Relaxed crystal structures

LiGdSiS4 (I222), relaxed in r2SCAN:
{"group": "I222", "cell": {"a": 6.878, "b": 6.996, "c": 6.027}, "sites": [["Gd", "2a", 0, 0, 0], ["Si", "2b", 0.5, 0, 0], ["Li", "2d", 0, 0.5, 0], ["S", "8k", 0.3215, 0.1677, 0.212]]}

NaGdSiS4 (Pnma), relaxed in r2SCAN:
{"group": "Pnma", "cell": {"a": 13.443, "b": 8.003, "c": 6.303}, "sites": [["Na", "4a", 0, 0, 0], ["Gd", "4c", 0.2761, 0.25, -0.0088], ["Si", "4c", 0.0975, 0.25, 0.4209], ["S", "4c", 0.1027, 0.25, 0.7518], ["S", "4c", 0.4515, 0.25, 0.2031], ["S", "8d", 0.1749, 0.0437, 0.2739]]}

NaGdSiS4 (Pnma), relaxed in HSE06:
{"group": "Pnma", "cell": {"a": 13.475, "b": 8.029, "c": 6.305}, "sites": [["Na", "4a", 0, 0, 0], ["Gd", "4c", 0.2771, 0.25, -0.0081], ["Si", "4c", 0.0988, 0.25, 0.4222], ["S", "4c", 0.1038, 0.25, 0.7528], ["S", "4c", 0.4534, 0.25, 0.2023], ["S", "8d", 0.1759, 0.0449, 0.275]]}

NaGdSiS4 (P21), relaxed in HSE06:
{"group": "P2_1", "cell": {"a": 6.43, "b": 6.639, "c": 7.944, "beta": 105.76}, "sites": [["Na", "2a", 0.2643, 0.23, 0.0608], ["Gd", "2a", 0.2247, 0.2647, 0.5519], ["Si", "2a", 0.2337, 0.8011, 0.3134], ["S", "2a", 0.4157, 0.8538, 0.5759], ["S", "2a", 0.4382, 0.8174, 0.1492], ["S", "2a", -0.008, 0.0286, 0.2592], ["S", "2a", 0.0392, 0.5369, 0.2786]]}

LiGdSiSe4 (Pnma), relaxed in r2SCAN:
{"group": "Pnma", "cell": {"a": 13.636, "b": 8.28, "c": 6.416}, "sites": [["Li", "4a", 0, 0, 0], ["Gd", "4c", 0.274, 0.25, -0.0295], ["Si", "4c", 0.0857, 0.25, 0.4], ["Se", "4c", 0.0867, 0.25, 0.7468], ["Se", "4c", 0.4363, 0.25, 0.2524], ["Se", "8d", 0.1669, 0.036, 0.2457]]}

NaGdSiS4 (P212121), relaxed in r2SCAN:
{"group": "P2_12_12_1", "cell": {"a": 6.448, "b": 6.67, "c": 15.887}, "sites": [["Na", "4a", 0.9005, 0.9828, 0.0321], ["Gd", "4a", 0.7109, 0.8641, 0.2765], ["Si", "4a", 0.7929, 0.404, 0.159], ["S", "4a", 0.8906, 0.4608, 0.2846], ["S", "4a", 0.0503, 0.388, 0.0785], ["S", "4a", 0.5766, 0.6349, 0.1305], ["S", "4a", 0.6086, 0.1398, 0.1501]]}

NaGdSiS4 (P21/c), relaxed in r2SCAN:
{"group": "P2_1/c", "cell": {"a": 6.456, "b": 6.607, "c": 15.757, "beta": 105.11}, "sites": [["Na", "4e", 0.2801, 0.6836, 0.0398], ["Gd", "4e", 0.2267, 0.6888, 0.279], ["Si", "4e", 0.2337, 0.2248, 0.1551], ["S", "4e", 0.4138, 0.2778, 0.2871], ["S", "4e", 0.4382, 0.2378, 0.0718], ["S", "4e", 0.9958, 0.4565, 0.1293], ["S", "4e", 0.0439, -0.0416, 0.1399]]}
